Relaxed surfaces of BrSc6C6Ta3S2 (P-3m1)

Miller indices refer to the conventional cell with roughly a = 3.3 Å, c = 26.2 Å. A slab's termination, or an adsorbate's site, needn't be the most stable one. Unless it was free, the lattice is the bulk crystal's, which may come from another functional.

A (0001) slab (2 Br, 12 C, 4 S, 12 Sc and 6 Ta atoms), relaxed in r2SCAN:
36
Lattice="3.3108 0 0 0 5.7345 0 0 0 41.1079" pbc="T T F"
Br 0 0.051 7.59
Sc 0 1.896 9.61
Sc 1.655 4.794 9.576
C 1.655 0.949 10.758
C 0 3.827 10.756
Ta 1.655 2.879 12.039
Ta 0 5.717 12.042
C 0 1.914 13.278
C 1.655 4.776 13.287
Sc 1.655 0.955 14.518
Sc 0 3.821 14.523
S 0 0.001 16.292
S 1.655 2.866 16.294
Sc 0 1.912 18.053
Sc 1.655 4.779 18.052
C 1.655 0.956 19.302
C 0 3.823 19.302
Ta 0 0 20.554
Ta 1.655 2.867 20.554
C 0 1.912 21.806
C 1.655 4.779 21.806
Sc 1.655 0.955 23.055
Sc 0 3.822 23.056
S 0 0.001 24.814
S 1.655 2.866 24.816
Sc 0 1.912 26.59
Sc 1.655 4.78 26.585
C 1.655 0.954 27.83
C 0 3.826 27.821
Ta 1.655 2.885 29.066
Ta 0 5.722 29.069
C 0 1.918 30.35
C 1.655 4.774 30.352
Sc 1.655 0.971 31.498
Sc 0 3.808 31.532
Br 1.655 2.816 33.518

A (01-13) slab (4 Br, 24 C, 8 S, 24 Sc and 12 Ta atoms), relaxed in r2SCAN with the first 33 atoms held:
72
Lattice="3.3108 0 0 -1.6554 27.5834 0 0 0 28.3304" pbc="T T F"
C 1.655 7.631 11.763
C 0 16.62 11.83
C 1.655 25.634 11.889
Sc 0 9.1 12.286
Sc 1.655 18.105 12.348
Sc 0 26.99 12.45
S 1.655 11.085 12.641
Br 0 1.788 12.674
S 0 20.075 12.708
Sc 1.655 4.17 12.898
Sc 0 13.054 13
Sc 1.655 22.06 13.062
C 0 5.526 13.459
C 1.655 14.539 13.519
C 0 23.529 13.586
Ta 1.655 7.046 13.966
Ta 0 16.027 14.036
Ta 1.655 25.008 14.106
C 0 8.525 14.487
C 1.655 17.515 14.554
C 0 26.528 14.613
Sc 1.655 9.994 15.011
Sc 0 19 15.073
Sc 0 0.301 15.174
Br 1.655 2.682 15.398
S 0 11.979 15.365
S 1.655 20.969 15.432
Sc 0 5.064 15.623
Sc 1.655 13.949 15.724
Sc 0 22.954 15.786
C 1.655 6.42 16.184
C 0 15.434 16.243
C 1.655 24.423 16.31
Sc 1.655 2.894 7.259
C 0 4.036 7.998
Ta 1.655 5.411 8.834
C 0 6.808 9.125
Br 1.655 1.102 9.314
Sc 1.655 8.296 9.608
S 0 10.305 9.608
Sc 0 3.229 10.114
Sc 1.655 12.236 10.336
Sc 0 21.425 10.403
C 1.655 4.655 10.768
C 0 13.693 10.864
C 1.655 22.731 10.897
Ta 0 6.197 11.352
Ta 1.655 15.151 11.545
Ta 0 24.176 11.624
Ta 0 7.931 16.471
Ta 1.655 16.871 16.661
Ta 0 25.828 16.734
C 1.655 9.375 17.147
C 0 18.422 17.233
C 1.655 27.412 17.296
Sc 0 10.848 17.671
Sc 1.655 19.946 17.736
Sc 1.655 1.27 17.939
S 0 21.85 18.198
S 1.655 12.803 18.39
Sc 0 14.844 18.443
Br 0 3.405 18.725
Sc 1.655 23.735 18.797
C 1.655 16.338 18.862
C 0 25.299 18.981
Ta 0 17.834 19.201
Ta 1.655 26.69 19.238
C 1.655 19.182 19.826
C 1.655 0.494 20.061
Sc 0 20.752 20.512
Sc 0 1.632 20.793
S 1.655 22.471 21.145

A (10-10) slab (4 Br, 24 C, 8 S, 24 Sc and 12 Ta atoms), relaxed in r2SCAN:
72
Lattice="3.3108 0 0 0 26.2079 0 0 0 27.3246" pbc="T T F"
Sc 1.655 2.655 7.369
Sc 1.655 10.95 7.587
Sc 1.655 19.467 7.628
C 0 3.508 8.425
C 0 11.991 8.506
C 0 20.515 8.559
Br 1.655 0.32 8.777
S 1.655 8.98 8.993
S 1.655 17.504 9.041
Ta 1.655 4.556 9.651
Ta 1.655 13.063 9.697
Ta 1.655 21.573 9.726
Sc 0 2.116 10.202
C 0 5.795 10.341
Sc 0 10.496 10.294
Sc 0 19.018 10.343
C 0 14.303 10.387
C 0 22.865 10.424
Sc 1.655 7.115 11.129
Sc 1.655 15.645 11.157
Sc 1.655 24.043 11.245
C 1.655 3.265 11.272
C 1.655 11.812 11.312
C 1.655 20.34 11.352
Br 0 0.004 12.092
S 0 8.837 12.16
S 0 17.359 12.203
Ta 0 4.579 12.287
Ta 0 13.111 12.327
Ta 0 21.619 12.377
C 1.655 5.875 13.121
Sc 1.655 2.134 13.156
Sc 1.655 10.577 13.21
C 1.655 14.397 13.172
C 1.655 22.943 13.222
Sc 1.655 19.112 13.258
C 0 3.265 14.103
Sc 0 7.096 14.067
Sc 0 15.631 14.115
C 0 11.811 14.153
C 0 20.332 14.204
Sc 0 24.074 14.168
Ta 1.655 4.589 14.948
Ta 1.655 13.097 14.997
Ta 1.655 21.628 15.037
S 1.655 8.848 15.122
S 1.655 17.371 15.165
Br 1.655 26.204 15.233
C 0 5.868 15.973
C 0 14.396 16.012
Sc 0 2.165 16.079
C 0 22.943 16.053
Sc 0 10.563 16.168
Sc 0 19.093 16.196
C 1.655 3.343 16.9
C 1.655 11.905 16.938
Sc 1.655 7.189 16.982
Sc 1.655 15.712 17.031
C 1.655 20.413 16.984
Sc 1.655 24.092 17.123
Ta 0 4.634 17.598
Ta 0 13.145 17.628
Ta 0 21.652 17.673
S 0 8.704 18.284
S 0 17.227 18.332
Br 0 25.888 18.548
C 1.655 5.693 18.766
C 1.655 14.217 18.818
C 1.655 22.699 18.9
Sc 0 6.741 19.696
Sc 0 15.258 19.738
Sc 0 23.553 19.955

A (01-11) slab (4 Br, 24 C, 8 S, 24 Sc and 12 Ta atoms), relaxed in r2SCAN with the first 34 atoms held:
72
Lattice="3.3108 0 0 -1.6554 26.3642 0 0 0 28.6425" pbc="T T F"
C 1.655 23.493 11.813
Ta 0 13.65 11.928
C 1.655 3.806 12.044
Sc 1.655 19.754 12.222
S 0 9.414 12.392
Sc 0 24.704 12.642
C 1.655 14.998 12.742
Ta 0 5.189 12.854
C 0 21.083 13.038
Sc 1.655 11.267 13.15
Br 0 0.624 13.353
Sc 0 16.344 13.556
C 1.655 6.528 13.669
Ta 1.655 22.422 13.853
C 0 12.613 13.965
Sc 1.655 2.907 14.065
S 1.655 18.197 14.315
Sc 0 7.857 14.485
C 0 23.805 14.663
Ta 1.655 13.962 14.779
C 0 4.118 14.894
Sc 0 20.066 15.072
S 1.655 9.726 15.242
Sc 1.655 25.016 15.492
C 0 15.31 15.592
Ta 1.655 5.501 15.704
C 1.655 21.395 15.888
Sc 0 11.579 16.001
Br 1.655 0.935 16.204
Sc 1.655 16.656 16.407
C 0 6.84 16.519
Ta 0 22.734 16.703
C 1.655 12.925 16.815
Sc 0 3.219 16.915
Sc 1.655 10.948 7.545
Sc 1.655 2.71 8.262
C 0 12.107 8.326
C 0 3.7 9.193
S 1.655 9.167 9.187
Ta 1.655 13.316 9.359
Sc 0 19.862 9.361
Br 1.655 0.569 9.948
C 0 14.65 9.927
C 1.655 20.945 10.221
Ta 1.655 4.891 10.274
Sc 0 10.82 10.286
Sc 1.655 15.978 10.695
C 0 6.196 10.854
Sc 0 2.515 11.131
C 1.655 12.26 11.119
S 0 17.973 11.052
Ta 0 22.143 11.252
Sc 1.655 7.586 11.538
S 0 18.478 17.205
Sc 1.655 8.299 17.348
Ta 0 14.314 17.428
C 1.655 24.136 17.502
C 1.655 4.449 17.689
Sc 1.655 20.227 18.174
Ta 0 5.804 18.285
C 1.655 15.532 18.308
Sc 0 25.419 18.426
S 0 9.938 18.45
C 0 21.719 18.723
C 1.655 6.997 19.308
Sc 0 16.947 19.262
Ta 1.655 23.031 19.271
Br 0 0.995 19.613
Sc 0 8.168 20.08
S 1.655 18.513 20.224
C 0 24.227 20.357
Sc 1.655 25.206 21.29

A (01-12) slab (4 Br, 24 C, 8 S, 24 Sc and 12 Ta atoms), relaxed in r2SCAN with the first 32 atoms held:
72
Lattice="3.3108 0 0 0 26.8279 0 0 0 27.9749" pbc="T T F"
Ta 0 5.712 11.605
S 1.655 18.802 11.676
C 0 13.212 11.921
Sc 1.655 25.707 12.122
Sc 0 20.741 12.23
C 1.655 7.131 12.273
Br 0 1.226 12.587
Ta 1.655 14.64 12.587
Sc 0 8.539 12.944
C 1.655 22.149 12.901
Sc 1.655 3.572 13.052
C 0 16.067 13.253
S 1.655 10.477 13.498
Ta 0 23.567 13.569
C 0 4.864 13.748
Sc 1.655 17.492 13.92
Sc 0 12.401 14.055
C 1.655 25.028 14.227
Ta 1.655 6.325 14.406
S 0 19.415 14.477
C 1.655 13.825 14.722
Sc 0 26.32 14.923
Sc 1.655 21.353 15.031
C 0 7.744 15.074
Br 1.655 1.839 15.388
Ta 0 15.253 15.388
Sc 1.655 9.152 15.745
C 0 22.762 15.702
Sc 0 4.185 15.853
C 1.655 16.68 16.054
S 0 11.09 16.299
Ta 1.655 24.18 16.37
Sc 1.655 2.749 7.312
S 1.655 9.511 7.649
C 0 3.824 8.132
Sc 0 11.154 8.445
Ta 1.655 5.13 9.082
Br 1.655 0.792 9.213
C 1.655 12.666 9.263
C 0 6.493 9.487
Sc 1.655 20.369 9.535
Sc 1.655 8.025 9.878
Ta 0 13.942 9.999
C 0 21.631 10.145
Sc 0 2.852 10.183
C 1.655 15.413 10.499
S 0 9.86 10.647
C 1.655 4.228 10.962
Ta 1.655 22.982 11.013
Sc 0 16.809 11.105
Sc 1.655 11.715 11.29
C 0 24.398 11.469
C 1.655 5.495 16.506
Sc 0 18.177 16.685
Sc 1.655 13.083 16.87
Ta 0 6.91 16.962
C 0 25.664 17.013
S 1.655 20.032 17.328
C 0 14.48 17.476
Sc 1.655 0.213 17.792
C 1.655 8.262 17.83
Ta 1.655 15.95 17.976
Sc 0 21.867 18.097
Sc 0 9.523 18.44
C 1.655 23.4 18.488
C 0 17.226 18.712
Br 0 2.272 18.762
Ta 0 24.762 18.893
Sc 1.655 18.738 19.53
C 1.655 26.068 19.843
S 0 20.381 20.326
Sc 0 0.316 20.663
